Relaxed structures from a DFT study of interstitial H in amorphous In-Ga-Zn oxide (In:Ga:Zn = 5:1:3)

They can include metastable forms and reference structures, such as a clean host or a free molecule. Learned potentials proposed many of the starting structures, and made any amorphous part.

A periodic cell (Ga8HIn40O96Zn24, charge +1), relaxed in r2SCAN:
169
Lattice="12.9704 0 0 0 12.9704 0 0 0 12.9704" pbc="T T T"
O 5.715 4.285 0.039
O 10.734 6.984 0.037
O 10.306 2.772 0.229
O 0.18 4.698 0.296
In 10.998 4.865 0.544
Zn 0.939 6.505 0.517
O 10.708 10.044 0.531
Zn 12.111 11.412 0.537
Zn 3.975 4.479 0.803
O 2.868 6.136 0.887
O 10.931 12.937 1.016
O 2.342 0.515 1.087
Zn 4.39 0.715 1.125
O 7.52 1.573 1.054
In 1.119 2.878 1.071
In 7.427 4.301 1.133
In 4.128 7.85 1.109
O 5.947 8.946 1.241
In 2.841 11.183 1.257
O 4.823 11.801 1.539
Zn 7.569 7.851 1.629
O 2.645 9.165 1.593
Zn 9.326 2.06 1.721
O 0.641 11.165 1.722
In 6.618 10.754 2.003
In 0.603 9.047 2.183
Ga 10.259 9.751 2.243
O 7.377 6.101 2.27
O 10.462 5.32 2.533
O 0.658 6.906 2.546
O 12.96 1.788 2.608
O 8.495 9.305 2.636
O 4.403 4.503 2.738
O 8.091 3.389 2.83
In 11.467 0.254 2.941
O 4.936 1.386 2.895
O 1.834 3.83 2.858
In 1.465 0.215 3.037
Zn 6.974 1.609 3.007
In 2.503 5.856 3.094
O 4.332 7.174 3.143
O 11.569 8.752 3.092
O 7.07 12.485 3.059
Zn 5.752 5.776 3.343
O 10.445 11.251 3.363
O 9.778 1.283 3.465
O 2.946 11.797 3.468
In 3.65 2.821 3.722
In 11.761 6.521 3.707
In 4.927 12.405 3.87
In 8.851 5.057 4.009
O 5.61 10.366 4.035
In 8.737 12.378 4.207
O 0.884 9.668 4.329
O 12.861 12.435 4.284
In 0.46 2.979 4.439
O 2.139 1.573 4.48
O 12.303 4.695 4.687
In 4.826 8.514 4.651
In 8.678 8.795 4.724
O 6.79 5.133 4.821
In 11.941 10.442 4.776
O 9.737 6.879 4.859
O 7.428 1.408 5.044
O 6.843 7.963 4.961
Zn 2.271 10.968 5.041
O 2.227 6.3 5.134
O 8.116 10.748 5.459
In 9.908 1.906 5.596
O 4.531 3.059 5.6
In 1.427 8.144 5.629
O 12.51 7.202 5.7
O 3.296 9.451 5.729
O 10.149 12.77 5.687
O 8.935 3.729 5.8
O 12.061 2.004 5.902
In 6.642 3.285 5.869
O 10.372 9.451 5.886
Zn 6.254 10.74 5.97
O 5.201 12.493 6
O 1.537 3.668 6.209
In 0.041 0.203 6.33
In 0.148 5.248 6.541
In 6.674 6.539 6.471
O 4.669 7.266 6.477
Zn 10.756 7.586 6.511
O 1.955 12.188 6.534
Zn 6.848 0.451 6.702
Ga 3.138 3.026 6.808
Zn 3.243 6.023 6.776
O 12.385 11.18 6.756
In 9.695 11.194 6.962
Zn 3.743 12.708 7.417
O 6.737 4.744 7.548
O 1.585 8.854 7.596
O 5.844 9.99 7.707
O 9.786 1.792 7.801
O 6.853 2.11 7.763
In 3.842 9.178 7.832
O 7.963 12.227 7.842
O 2.992 1.586 7.913
Zn 8.501 3.357 7.872
O 3.599 4.492 7.924
O 1.415 6.2 8.015
O 7.866 7.398 8.003
In 1.075 10.858 8.027
O 11.907 4.492 8.106
In 11.669 2.472 8.425
O 10.955 7.603 8.377
O 0.148 0.914 8.456
O 3.051 11.001 8.74
O 10.532 11.75 8.728
Zn 5.248 4.601 8.823
Zn 6.586 8.509 8.881
O 4.997 12.829 9.017
Ga 1.685 1.647 9.198
Zn 2.072 4.821 9.207
O 4.776 7.846 9.172
In 0.64 7.857 9.192
O 9.222 4.395 9.296
Zn 7.873 5.851 9.263
In 6.62 11.368 9.261
In 9.275 0.329 9.393
Zn 6.011 1.483 9.397
Zn 9.488 8.487 9.425
In 10.984 5.772 9.537
O 1.122 3.294 9.835
O 0.317 10.042 9.84
O 7.86 9.634 10.084
O 7.367 0.167 10.332
O 10.637 1.795 10.341
O 4.896 2.897 10.326
O 6.284 5.365 10.252
In 11.605 11.157 10.344
O 9.234 6.816 10.422
O 2.26 8.242 10.524
In 3.762 11.919 10.54
O 3.243 5.563 10.637
O 12.469 6.945 10.626
O 2.546 0.859 10.703
Ga 3.844 7.362 10.658
O 5.347 10.626 10.797
O 10.679 9.307 10.967
In 9.441 3.429 11.202
O 7.538 2.636 11.346
Ga 6.208 3.893 11.3
O 11.265 4.504 11.265
O 9.922 12.236 11.325
Zn 0.025 3.662 11.408
H 3.017 5.238 11.518
Ga 3.755 2.078 11.55
Zn 1.51 9.642 11.585
O 12.659 12.242 11.801
Ga 11.767 8.078 11.943
In 6.302 9.336 12.05
O 4.836 7.8 12.113
In 9.155 10.408 12.091
O 2.457 11.262 12.094
O 4.912 0.775 12.239
In 11.26 0.972 12.222
Ga 9.057 6.838 12.215
Zn 1.363 0.183 12.259
In 7.079 0.508 12.35
O 0.218 1.93 12.389
O 8.773 5.06 12.69
O 8.13 8.345 12.719
O 2.946 3.125 12.83
O 0.359 8.45 12.918
O 7.393 11.213 12.949

A periodic cell (Ga8HIn40O96Zn24, charge +1), relaxed in HSE06:
169
Lattice="12.9704 0 0 0 12.9704 0 0 0 12.9704" pbc="T T T"
O 5.729 4.29 0.046
O 10.748 6.972 0.02
O 10.317 2.779 0.221
O 0.17 4.7 0.303
In 10.995 4.863 0.543
Zn 0.946 6.504 0.54
Zn 12.113 11.419 0.544
O 10.695 10.066 0.554
Zn 3.983 4.475 0.812
O 2.885 6.146 0.895
O 10.976 12.964 1.028
O 2.331 0.474 1.097
Zn 4.375 0.697 1.136
O 7.551 1.446 1.078
In 1.113 2.893 1.072
In 7.432 4.384 1.131
In 4.133 7.869 1.111
O 5.948 8.96 1.23
In 2.817 11.181 1.263
Zn 7.579 7.889 1.628
O 2.639 9.163 1.58
O 4.796 11.785 1.557
Zn 9.312 2.052 1.7
O 0.639 11.124 1.717
In 6.59 10.763 1.995
In 0.606 9.039 2.195
O 7.369 6.14 2.267
Ga 10.276 9.751 2.263
O 10.478 5.318 2.536
O 0.016 1.8 2.607
O 0.668 6.909 2.558
O 8.518 9.312 2.656
O 8.097 3.404 2.771
O 1.849 3.842 2.847
O 4.407 4.512 2.752
O 4.92 1.372 2.905
In 11.484 0.286 2.951
Zn 6.968 1.587 2.996
In 1.484 0.238 3.054
In 2.521 5.864 3.093
O 4.342 7.19 3.138
O 11.582 8.742 3.09
O 7.057 12.443 3.098
Zn 5.761 5.788 3.352
O 10.472 11.259 3.369
O 9.774 1.27 3.462
O 2.936 11.806 3.485
In 3.665 2.829 3.721
In 11.767 6.518 3.714
In 4.918 12.392 3.877
In 8.873 5.035 4.006
O 5.582 10.35 4.043
In 8.755 12.352 4.18
O 12.875 12.447 4.27
In 0.476 3 4.425
O 0.868 9.657 4.355
O 2.151 1.602 4.476
O 12.32 4.703 4.69
In 4.829 8.499 4.666
In 8.682 8.789 4.726
O 6.825 5.125 4.809
O 9.737 6.877 4.843
In 11.948 10.469 4.786
O 7.381 1.44 5.019
O 6.851 7.972 4.981
Zn 2.272 10.948 5.045
O 2.248 6.327 5.115
O 8.122 10.742 5.455
In 9.937 1.898 5.588
O 4.526 3.085 5.596
In 1.413 8.131 5.638
O 12.512 7.18 5.712
O 3.292 9.426 5.74
O 10.103 12.775 5.686
O 12.076 1.975 5.814
O 8.96 3.703 5.777
In 6.64 3.284 5.854
O 10.379 9.471 5.877
Zn 6.257 10.74 5.959
O 5.2 12.494 5.992
O 1.539 3.688 6.201
In 0.076 0.226 6.321
In 6.682 6.524 6.459
O 4.691 7.239 6.461
Zn 10.759 7.599 6.5
O 1.953 12.182 6.541
In 0.133 5.231 6.557
Zn 6.854 0.459 6.68
Ga 3.133 3.036 6.8
Zn 3.249 6.016 6.758
O 12.389 11.227 6.751
In 9.675 11.204 6.954
Zn 3.742 12.719 7.409
O 6.746 4.724 7.516
O 1.566 8.856 7.592
O 5.826 10.007 7.704
O 9.804 1.776 7.801
O 6.851 2.106 7.756
In 3.832 9.205 7.826
O 7.947 12.222 7.845
O 2.981 1.598 7.902
Zn 8.507 3.341 7.855
O 3.607 4.492 7.921
O 1.406 6.199 8.01
O 7.822 7.371 8.009
In 1.057 10.851 8.019
O 11.906 4.469 8.119
O 0.149 0.973 8.438
O 10.882 7.575 8.366
In 11.64 2.473 8.483
O 3.023 10.992 8.742
O 10.494 11.706 8.738
Zn 5.273 4.566 8.801
Zn 6.563 8.516 8.857
O 4.979 12.815 9.023
Ga 1.691 1.67 9.202
Zn 2.099 4.835 9.209
In 0.677 7.855 9.2
O 4.74 7.878 9.16
O 9.223 4.371 9.296
Zn 7.876 5.834 9.263
In 6.608 11.37 9.263
In 9.272 0.306 9.394
Zn 5.999 1.466 9.38
Zn 9.46 8.477 9.442
In 10.972 5.771 9.525
O 0.296 10.049 9.826
O 1.16 3.311 9.863
O 7.823 9.624 10.084
O 6.29 5.325 10.24
O 7.37 0.172 10.329
O 4.904 2.876 10.344
O 10.621 1.778 10.354
O 9.227 6.798 10.426
In 11.586 11.143 10.35
O 2.253 8.255 10.538
In 3.743 11.896 10.528
O 3.246 5.599 10.648
O 12.457 6.958 10.584
O 2.55 0.858 10.699
Ga 3.845 7.394 10.659
O 5.349 10.65 10.807
O 10.666 9.305 10.988
In 9.446 3.432 11.21
O 11.264 4.502 11.248
Ga 6.209 3.875 11.31
O 9.921 12.224 11.329
O 7.556 2.642 11.401
Zn 0.028 3.668 11.414
H 3.012 5.295 11.529
Ga 3.757 2.063 11.564
Zn 1.489 9.648 11.597
O 12.646 12.242 11.79
Ga 11.773 8.064 11.924
In 6.314 9.352 12.04
O 4.832 7.838 12.113
In 9.163 10.415 12.123
O 2.456 11.263 12.092
In 11.27 0.974 12.227
Ga 9.069 6.847 12.213
Zn 1.358 0.179 12.254
In 7.073 0.51 12.337
O 4.924 0.786 12.262
O 0.22 1.934 12.398
O 8.791 5.073 12.697
O 8.134 8.345 12.713
O 2.96 3.093 12.866
O 0.349 8.439 12.91
O 7.39 11.191 12.948

A periodic cell (Ga8In40O96Zn24), relaxed in r2SCAN:
168
Lattice="12.9704 0 0 0 12.9704 0 0 0 12.9704" pbc="T T T"
O 5.7 4.219 0.044
O 10.71 6.975 0.014
O 10.31 2.762 0.227
O 0.168 4.694 0.274
In 10.984 4.864 0.534
Zn 0.938 6.499 0.473
O 10.679 10.034 0.512
Zn 12.096 11.391 0.521
Zn 3.927 4.54 0.669
O 2.842 6.153 0.899
O 10.928 12.923 1.004
O 2.333 0.428 1.058
Zn 4.374 0.706 1.096
O 7.518 1.531 1.059
In 1.1 2.88 1.056
In 7.405 4.311 1.133
In 4.12 7.849 1.106
O 5.941 8.944 1.233
In 2.833 11.166 1.228
O 4.817 11.788 1.527
Zn 7.556 7.84 1.606
O 2.634 9.156 1.595
Zn 9.309 2.053 1.706
O 0.618 11.136 1.71
In 6.616 10.753 1.988
In 0.59 9.026 2.17
Ga 10.24 9.74 2.226
O 7.353 6.1 2.279
O 10.44 5.31 2.525
O 0.633 6.89 2.527
O 12.95 1.763 2.573
O 8.482 9.283 2.63
O 4.368 4.513 2.685
O 8.08 3.387 2.82
O 1.798 3.829 2.843
In 11.454 0.241 2.933
O 4.931 1.373 2.861
In 1.449 0.183 3.007
Zn 6.965 1.607 3.017
In 2.491 5.845 3.073
O 4.325 7.176 3.142
O 11.551 8.744 3.079
O 7.058 12.476 3.065
Zn 5.72 5.75 3.344
O 10.429 11.24 3.348
O 9.768 1.278 3.454
O 2.935 11.773 3.453
In 3.641 2.819 3.663
In 11.753 6.5 3.694
In 4.908 12.4 3.849
In 8.823 5.046 4.019
O 5.602 10.36 4.022
In 8.731 12.368 4.2
O 0.875 9.645 4.32
O 12.851 12.412 4.267
O 2.143 1.554 4.417
In 0.447 2.954 4.409
In 4.805 8.518 4.646
O 12.283 4.673 4.673
In 8.655 8.772 4.722
O 6.76 5.129 4.84
O 9.722 6.864 4.849
In 11.93 10.417 4.756
O 7.435 1.429 5.043
O 6.814 7.958 4.986
Zn 2.252 10.96 5.029
O 2.222 6.292 5.111
O 8.114 10.735 5.445
O 4.52 2.997 5.55
In 9.885 1.903 5.587
In 1.424 8.13 5.629
O 12.505 7.184 5.679
O 3.287 9.463 5.726
O 10.146 12.758 5.675
O 12.046 1.973 5.845
O 8.91 3.733 5.828
In 6.586 3.313 5.944
O 10.361 9.432 5.872
Zn 6.248 10.74 5.947
O 5.199 12.495 5.979
O 1.518 3.627 6.163
In 0.013 0.181 6.32
In 0.145 5.213 6.526
In 6.617 6.538 6.5
O 4.619 7.296 6.506
Zn 10.754 7.566 6.494
O 1.939 12.18 6.522
Zn 6.855 0.447 6.675
O 12.385 11.149 6.74
Ga 3.131 3.009 6.771
Zn 3.218 5.998 6.762
In 9.695 11.178 6.95
Zn 3.738 12.699 7.4
O 6.598 4.79 7.632
O 1.6 8.83 7.595
O 5.866 10.003 7.688
O 9.813 1.765 7.792
O 6.887 2.098 7.755
O 3.593 4.46 7.837
In 3.867 9.16 7.835
O 7.976 12.229 7.82
O 2.98 1.568 7.882
Zn 8.52 3.315 7.876
O 1.384 6.161 8
O 7.895 7.404 7.973
In 1.087 10.835 8.012
O 11.862 4.476 8.064
O 0.144 0.907 8.44
In 11.678 2.469 8.448
O 10.977 7.59 8.357
O 3.062 10.995 8.73
O 10.546 11.731 8.713
Zn 6.637 8.527 8.872
O 5.004 12.837 8.989
Zn 5.047 4.862 9.05
Ga 1.684 1.657 9.175
Zn 7.872 5.814 9.197
In 0.652 7.814 9.18
O 4.842 7.936 9.23
In 6.628 11.38 9.239
O 9.227 4.364 9.282
Zn 2.148 4.85 9.271
In 9.287 0.31 9.384
Zn 6.002 1.502 9.375
Zn 9.508 8.472 9.396
In 10.985 5.756 9.518
O 1.085 3.306 9.777
O 0.332 10.019 9.826
O 7.907 9.657 10.062
O 7.377 0.17 10.312
O 10.638 1.783 10.339
O 4.917 2.876 10.34
In 11.62 11.137 10.333
O 6.41 5.399 10.358
O 3.55 5.472 10.401
O 9.246 6.8 10.387
O 2.262 8.149 10.524
In 3.778 11.934 10.53
O 12.463 6.92 10.617
Ga 3.858 7.24 10.636
O 2.542 0.868 10.684
O 5.385 10.673 10.804
O 10.69 9.292 10.948
In 9.437 3.419 11.2
Ga 6.225 3.879 11.298
O 11.258 4.49 11.25
O 9.931 12.218 11.306
O 7.55 2.61 11.369
Zn 0.036 3.671 11.384
Ga 3.764 2.074 11.55
Zn 1.553 9.592 11.545
O 12.66 12.233 11.791
Ga 11.762 8.058 11.925
In 6.266 9.318 12.035
In 9.137 10.387 12.046
O 4.792 7.816 12.111
O 2.466 11.227 12.059
Zn 1.364 0.173 12.235
O 4.901 0.722 12.203
In 11.265 0.964 12.216
Ga 9.035 6.817 12.174
In 7.072 0.491 12.335
O 0.22 1.929 12.365
O 8.772 5.048 12.695
O 8.101 8.319 12.687
O 2.979 3.002 12.926
O 0.353 8.431 12.901
O 7.398 11.2 12.942

A periodic cell (Ga8HIn40O96Zn24, charge -1), relaxed in r2SCAN:
169
Lattice="12.9704 0 0 0 12.9704 0 0 0 12.9704" pbc="T T T"
O 10.77 7.072 0.041
O 5.792 4.205 0.07
O 10.353 2.791 0.251
O 0.234 4.536 0.417
Zn 12.197 11.244 0.435
O 10.542 10.114 0.526
In 11.139 4.948 0.557
Zn 4.097 4.362 0.889
O 2.95 6.002 0.859
O 11.057 12.843 0.968
O 2.294 0.709 1.085
Zn 4.337 0.742 1.128
O 7.569 1.551 1.092
In 1.101 2.745 1.09
In 4.096 7.786 1.051
In 7.492 4.399 1.155
O 5.88 8.967 1.225
In 2.847 11.135 1.233
O 2.606 9.114 1.478
O 4.789 11.824 1.479
Zn 7.509 7.878 1.601
Zn 9.341 2.155 1.744
O 0.715 11.245 1.738
In 6.583 10.768 1.983
In 0.569 9.008 2.075
Ga 10.162 9.812 2.232
O 7.324 6.154 2.31
O 10.434 5.367 2.524
O 12.905 1.762 2.632
O 8.41 9.323 2.645
O 8.094 3.436 2.845
O 4.461 4.413 2.784
O 0.634 7.024 2.776
In 11.412 0.227 2.902
O 4.909 1.387 2.899
O 1.85 3.787 2.88
In 1.405 0.155 3
Zn 6.937 1.65 2.997
In 2.362 5.848 3.005
O 11.512 8.832 3.046
O 4.269 7.135 3.104
O 7.018 12.491 3.058
Zn 5.705 5.754 3.383
O 10.34 11.289 3.377
O 2.952 11.791 3.42
O 9.773 1.325 3.473
In 11.744 6.529 3.718
In 3.614 2.793 3.781
In 4.908 12.417 3.862
In 8.832 5.081 4.048
O 5.565 10.357 4.002
In 8.676 12.454 4.227
O 0.859 9.664 4.274
O 12.793 12.395 4.256
In 0.45 2.966 4.428
O 2.097 1.509 4.458
In 4.764 8.492 4.598
O 12.262 4.675 4.688
In 8.604 8.809 4.721
In 11.899 10.396 4.713
O 9.69 6.9 4.849
O 6.774 5.154 4.867
O 7.359 1.446 5.019
O 6.769 7.994 5.025
Zn 2.23 10.945 4.968
O 2.207 6.257 5.122
O 8.075 10.782 5.448
In 1.39 8.108 5.534
In 9.964 1.955 5.623
O 4.502 3.042 5.655
O 12.458 7.201 5.717
O 3.27 9.457 5.67
O 10.097 12.821 5.703
O 8.912 3.739 5.845
O 10.309 9.448 5.85
O 12.089 1.999 5.892
Zn 6.211 10.716 5.939
In 6.603 3.321 5.957
O 5.192 12.493 5.981
O 1.509 3.662 6.194
In 12.95 0.154 6.285
In 6.56 6.548 6.524
O 4.559 7.271 6.477
Zn 10.698 7.591 6.502
O 1.915 12.154 6.458
In 0.098 5.234 6.553
Zn 6.844 0.459 6.674
O 12.316 11.128 6.699
Zn 3.134 6.007 6.824
Ga 3.097 3.047 6.854
In 9.683 11.2 6.933
Zn 3.72 12.675 7.357
O 1.58 8.831 7.536
O 6.551 4.776 7.623
O 5.813 10.011 7.691
O 2.972 1.525 7.848
O 9.9 1.831 7.825
O 6.952 2.108 7.765
In 3.814 9.161 7.775
O 7.954 12.256 7.825
Zn 8.592 3.356 7.9
In 1.047 10.852 7.945
O 3.486 4.485 7.994
O 7.8 7.404 8.011
O 11.766 4.538 8.055
O 1.338 6.176 8.056
O 0.125 0.688 8.423
O 10.845 7.63 8.354
In 11.809 2.496 8.515
O 3.035 11.024 8.677
O 10.477 11.761 8.709
Zn 6.547 8.541 8.891
Zn 5.065 4.771 9.005
O 4.998 12.861 8.97
Ga 1.649 1.512 9.108
In 0.672 7.882 9.199
O 4.746 7.883 9.164
In 6.612 11.403 9.237
O 9.179 4.425 9.342
Zn 7.837 5.864 9.269
In 9.281 0.39 9.376
Zn 6.018 1.514 9.356
Zn 1.968 4.831 9.372
Zn 9.448 8.526 9.433
O 0.852 3.122 9.507
In 10.965 5.835 9.55
O 0.303 10.082 9.75
O 7.811 9.671 10.078
O 7.356 0.207 10.319
O 4.946 2.924 10.303
O 6.301 5.422 10.342
In 11.598 11.196 10.29
O 10.671 1.84 10.358
O 9.207 6.855 10.433
In 3.752 11.949 10.472
O 12.375 7.136 10.612
Ga 3.807 7.307 10.632
O 2.24 8.284 10.568
O 2.576 0.907 10.656
O 3.315 5.543 10.662
O 5.336 10.682 10.781
O 10.59 9.409 10.928
H 0.929 5.136 10.979
In 9.491 3.469 11.25
Ga 6.258 3.901 11.307
O 11.281 4.573 11.28
O 9.902 12.322 11.294
O 7.593 2.65 11.373
Zn 0.044 3.669 11.374
Ga 3.761 2.149 11.514
Zn 1.467 9.777 11.509
O 12.675 12.228 11.736
Ga 11.737 8.244 11.956
In 6.263 9.358 12.03
In 9.097 10.507 12.045
O 4.81 7.837 12.072
O 2.483 11.368 12.072
Zn 1.367 0.199 12.21
In 11.278 0.958 12.222
Ga 9.091 6.891 12.229
In 7.079 0.587 12.342
O 4.918 0.898 12.272
O 0.238 1.908 12.29
Zn 1.996 5.3 12.271
O 2.903 3.254 12.73
O 8.83 5.114 12.717
O 8.081 8.352 12.716
O 0.088 9.197 12.83
O 7.338 11.251 12.931

A periodic cell (Ga8HIn40O96Zn24, charge -1), relaxed in HSE06:
169
Lattice="12.9704 0 0 0 12.9704 0 0 0 12.9704" pbc="T T T"
O 5.789 4.303 0.005
O 10.775 7.052 0.035
O 10.35 2.783 0.243
Zn 12.198 11.26 0.44
O 0.202 4.51 0.481
O 10.527 10.156 0.55
In 11.123 4.933 0.582
Zn 4.112 4.332 0.908
O 2.969 5.982 0.906
O 11.13 12.881 0.992
O 2.279 0.719 1.089
Zn 4.316 0.679 1.128
O 7.58 1.464 1.099
In 1.122 2.743 1.086
In 4.101 7.773 1.066
In 7.421 4.446 1.166
O 5.874 8.941 1.243
In 2.826 11.084 1.242
O 2.591 9.069 1.513
O 4.756 11.761 1.451
Zn 7.53 7.897 1.614
Zn 9.314 2.165 1.735
O 0.728 11.215 1.734
In 6.554 10.751 1.981
In 0.535 9.023 2.076
O 7.345 6.177 2.336
Ga 10.158 9.861 2.255
O 10.441 5.363 2.547
O 12.961 1.794 2.641
O 4.796 4.187 2.685
O 0.55 7.041 2.742
O 8.419 9.342 2.664
O 8.093 3.444 2.792
In 11.439 0.284 2.923
O 4.887 1.297 2.905
O 1.978 3.834 2.868
In 1.442 0.179 3.011
Zn 6.894 1.635 2.968
In 2.259 5.915 2.991
O 4.255 7.068 3.118
O 11.505 8.883 3.061
O 7 12.438 3.075
Zn 5.708 5.721 3.385
O 10.349 11.338 3.389
O 2.946 11.784 3.426
O 9.778 1.334 3.474
In 11.716 6.534 3.745
In 3.695 2.798 3.753
In 4.905 12.376 3.885
In 8.824 5.081 4.016
O 5.525 10.315 4.008
O 12.82 12.412 4.236
In 8.673 12.476 4.208
O 0.836 9.656 4.307
O 2.148 1.552 4.433
In 0.518 2.996 4.41
In 4.752 8.443 4.611
O 12.334 4.697 4.67
In 8.604 8.824 4.725
In 11.895 10.436 4.713
O 9.682 6.911 4.835
O 6.808 5.158 4.867
O 7.292 1.45 4.98
Zn 2.231 10.921 4.969
O 2.195 6.312 5.093
O 6.773 8.025 5.061
O 8.075 10.798 5.441
In 10.026 1.967 5.622
O 4.514 3.084 5.642
In 1.351 8.118 5.573
O 12.441 7.184 5.74
O 3.265 9.423 5.684
O 10.042 12.849 5.711
O 12.128 1.974 5.769
O 8.937 3.71 5.806
In 6.628 3.308 5.919
O 10.306 9.481 5.851
Zn 6.214 10.685 5.931
O 5.191 12.469 5.986
O 1.524 3.69 6.193
In 0.022 0.181 6.273
In 6.577 6.537 6.511
O 4.58 7.23 6.461
Zn 10.685 7.618 6.503
O 1.918 12.146 6.462
In 0.084 5.22 6.568
Zn 6.847 0.451 6.655
O 12.323 11.179 6.686
Ga 3.108 3.054 6.832
Zn 3.123 6.002 6.793
In 9.662 11.227 6.925
Zn 3.723 12.678 7.361
O 1.561 8.843 7.55
O 6.602 4.745 7.573
O 6.959 2.096 7.744
O 5.795 10.021 7.698
O 2.973 1.54 7.833
O 9.943 1.833 7.832
In 3.803 9.188 7.773
O 7.943 12.251 7.842
Zn 8.603 3.344 7.881
In 1.027 10.854 7.941
O 3.496 4.488 7.977
O 1.333 6.184 8.046
O 7.756 7.389 8.02
O 11.776 4.523 8.075
O 0.131 0.765 8.395
O 10.764 7.596 8.354
In 11.801 2.51 8.611
O 3.008 11.024 8.681
O 10.46 11.738 8.713
Zn 5.118 4.725 8.915
Zn 6.516 8.543 8.883
O 4.989 12.846 8.987
Ga 1.664 1.545 9.106
In 0.702 7.879 9.215
O 4.699 7.913 9.155
In 6.606 11.401 9.25
Zn 6.018 1.5 9.332
O 9.186 4.402 9.345
Zn 7.857 5.854 9.262
In 9.288 0.377 9.375
Zn 1.992 4.843 9.365
O 0.878 3.145 9.54
Zn 9.415 8.51 9.465
In 10.953 5.832 9.553
O 0.276 10.095 9.735
O 7.779 9.66 10.086
O 7.368 0.213 10.32
O 4.949 2.908 10.294
O 6.288 5.408 10.277
In 11.569 11.179 10.302
O 10.651 1.83 10.381
O 9.199 6.829 10.454
In 3.739 11.922 10.467
O 2.585 0.905 10.647
O 12.357 7.153 10.576
Ga 3.795 7.333 10.636
O 2.227 8.308 10.582
O 3.284 5.583 10.677
O 5.335 10.69 10.791
H 0.907 5.17 11.042
O 10.569 9.404 10.954
In 9.484 3.477 11.272
Ga 6.25 3.914 11.274
O 11.269 4.573 11.282
O 9.902 12.31 11.3
O 7.588 2.671 11.39
Zn 0.048 3.698 11.42
Ga 3.766 2.143 11.509
Zn 1.428 9.799 11.506
O 12.663 12.226 11.722
Ga 11.731 8.226 11.949
In 6.262 9.364 12.042
O 4.786 7.871 12.081
In 9.093 10.51 12.069
O 2.478 11.369 12.077
Zn 1.361 0.2 12.203
In 11.287 0.963 12.232
Ga 9.089 6.873 12.246
In 7.067 0.63 12.317
O 4.928 0.927 12.295
O 0.24 1.91 12.293
Zn 2.04 5.297 12.28
O 2.909 3.255 12.722
O 8.073 8.329 12.719
O 8.826 5.106 12.757
O 0.067 9.187 12.828
O 7.324 11.196 12.935
